Relaxed surfaces of Hf2ZrAs (Cmcm)

Miller indices refer to the conventional cell with roughly a = 3.7 Å, b = 10.7 Å, c = 8.4 Å. A slab's termination, or an adsorbate's site, needn't be the most stable one. Unless it was free, the lattice is the bulk crystal's, which may come from another functional.

A (010) slab with As2 beyond the crystal's formula (10 As, 16 Hf and 8 Zr atoms), relaxed in r2SCAN:
34
Lattice="7.2462 0 0 0 8.5522 0 0 0 25.9503" pbc="T T F"
As 0 6.414 7.819
As 1.813 2.138 8.07
As 5.435 2.138 8.068
Hf 0 0.325 8.767
Hf 3.623 0.345 8.806
Hf 3.623 3.931 8.806
Hf 0 3.951 8.767
Zr 1.819 6.414 9.845
Zr 5.429 6.414 9.851
Zr 1.819 2.138 10.963
Zr 5.428 2.138 10.953
Hf 0 4.648 11.779
Hf 3.622 4.634 11.757
Hf 0 8.18 11.779
Hf 3.622 8.194 11.757
As 1.814 6.414 12.827
As 5.43 6.414 12.823
As 3.628 2.138 13.127
As 7.243 2.138 13.124
Hf 1.812 0.372 14.171
Hf 5.436 0.358 14.193
Hf 1.812 3.904 14.171
Hf 5.436 3.918 14.193
Zr 3.63 6.414 14.998
Zr 7.239 6.414 14.987
Zr 3.629 2.138 16.099
Zr 7.239 2.138 16.105
Hf 5.435 4.621 17.144
Hf 5.435 8.207 17.144
Hf 1.811 4.601 17.183
Hf 1.811 8.227 17.183
As 3.623 6.414 17.882
As 7.245 6.414 17.88
As 1.812 2.138 18.131

A (010) slab with As2 beyond the crystal's formula (6 As, 8 Hf and 4 Zr atoms), relaxed in r2SCAN:
18
Lattice="3.6231 0 0 0 8.5522 0 0 0 25.9503" pbc="T T F"
As 0 6.414 7.763
As 1.812 2.138 8.063
Hf 0 0.316 8.734
Hf 0 3.96 8.734
Zr 1.812 6.414 9.826
Zr 1.812 2.138 10.948
Hf 0 4.636 11.771
Hf 0 8.192 11.771
As 1.812 6.414 12.817
As 0 2.138 13.133
Hf 1.812 0.36 14.18
Hf 1.812 3.916 14.18
Zr 0 6.414 15.002
Zr 0 2.138 16.124
Hf 1.812 4.592 17.216
Hf 1.812 8.236 17.216
As 0 6.414 17.887
As 1.812 2.138 18.187

A (010) slab with As2 beyond the crystal's formula (12 As, 20 Hf and 10 Zr atoms), relaxed in r2SCAN:
42
Lattice="3.6231 0 0 0 17.1044 0 0 0 29.5079" pbc="T T F"
Zr 0 10.672 7.717
Hf 1.812 8.224 8.412
Hf 1.812 13.134 8.396
As 0 14.983 9.332
As 0 6.393 9.377
As 1.812 2.151 9.824
As 1.812 10.679 9.785
Hf 0 0.328 10.5
Hf 0 3.962 10.538
Hf 0 12.477 10.737
Hf 0 8.89 10.761
Zr 1.812 14.953 11.508
Zr 1.812 6.433 11.562
Zr 1.812 2.161 12.713
Zr 1.812 10.667 12.813
Hf 0 4.636 13.536
Hf 0 16.771 13.473
Hf 0 8.19 13.63
Hf 0 13.167 13.572
As 1.812 14.988 14.501
As 1.812 6.394 14.601
As 0 2.158 14.907
As 0 10.668 15.007
Hf 1.812 0.362 15.878
Hf 1.812 12.489 15.936
Hf 1.812 3.917 15.972
Hf 1.812 8.885 16.035
Zr 0 14.99 16.695
Zr 0 6.392 16.794
Zr 0 2.119 17.946
Zr 0 10.703 18
Hf 1.812 16.767 18.747
Hf 1.812 13.18 18.771
Hf 1.812 4.591 18.97
Hf 1.812 8.224 19.008
As 0 6.401 19.684
As 0 14.978 19.723
As 1.812 2.159 20.131
As 1.812 10.674 20.176
Hf 0 0.328 21.096
Hf 0 12.523 21.111
Zr 1.812 14.984 21.791

A (010) slab with As2Hf2 beyond the crystal's formula (10 As, 18 Hf and 8 Zr atoms), relaxed in r2SCAN:
36
Lattice="7.2462 0 0 0 8.5522 0 0 0 27.8902" pbc="T T F"
Hf 6.121 6.415 8.396
As 1.622 6.414 8.54
As 3.601 2.138 9.042
As 7.216 2.139 9.015
Hf 1.77 0.314 9.636
Hf 1.77 3.963 9.637
Hf 5.42 0.361 9.854
Hf 5.42 3.916 9.853
Zr 3.63 6.415 10.609
Zr 0.027 6.414 10.914
Zr 0.024 2.138 11.911
Zr 3.597 2.138 11.914
Hf 1.828 4.657 12.694
Hf 1.827 8.172 12.694
Hf 5.408 4.632 12.784
Hf 5.408 8.196 12.784
As 3.619 6.414 13.793
As 7.238 6.414 13.809
As 1.815 2.138 14.097
As 5.443 2.138 14.082
Hf 0.027 0.356 15.107
Hf 0.027 3.92 15.106
Hf 3.607 0.381 15.196
Hf 3.607 3.896 15.196
Zr 1.837 6.414 15.977
Zr 5.41 6.414 15.979
Zr 5.408 2.138 16.976
Zr 1.804 2.138 17.281
Hf 0.015 4.636 18.037
Hf 0.015 8.191 18.037
Hf 3.665 4.589 18.254
Hf 3.665 8.238 18.254
As 1.833 6.414 18.848
As 5.465 6.414 18.875
As 3.812 2.138 19.35
Hf 6.56 2.137 19.494

A (010) slab (4 As, 8 Hf and 4 Zr atoms), relaxed in r2SCAN:
16
Lattice="3.6231 0 0 0 8.5522 0 0 0 24.2541" pbc="T T F"
Zr 0 2.138 7.653
Hf 1.812 4.542 8.316
Hf 1.812 8.286 8.316
As 0 6.414 9.263
As 1.812 2.138 9.753
Hf 0 0.342 10.688
Hf 0 3.934 10.688
Zr 1.812 6.414 11.493
Zr 1.812 2.138 12.761
Hf 0 4.618 13.566
Hf 0 8.21 13.566
As 1.812 6.414 14.501
As 0 2.138 14.991
Hf 1.812 0.266 15.938
Hf 1.812 4.01 15.938
Zr 0 6.414 16.601

A (010) slab (4 As, 8 Hf and 4 Zr atoms), relaxed in r2SCAN:
16
Lattice="3.6231 0 0 0 8.5522 0 0 0 25.0649" pbc="T T F"
As 0 2.138 7.619
Hf 1.812 0.308 8.357
Hf 1.812 3.968 8.357
Zr 0 6.414 9.468
Zr 0 2.138 10.474
Hf 1.812 4.655 11.313
Hf 1.812 8.174 11.313
As 0 6.414 12.418
As 1.812 2.138 12.647
Hf 0 0.379 13.752
Hf 0 3.897 13.752
Zr 1.812 6.414 14.591
Zr 1.812 2.138 15.596
Hf 0 4.584 16.708
Hf 0 8.244 16.708
As 1.812 6.414 17.446
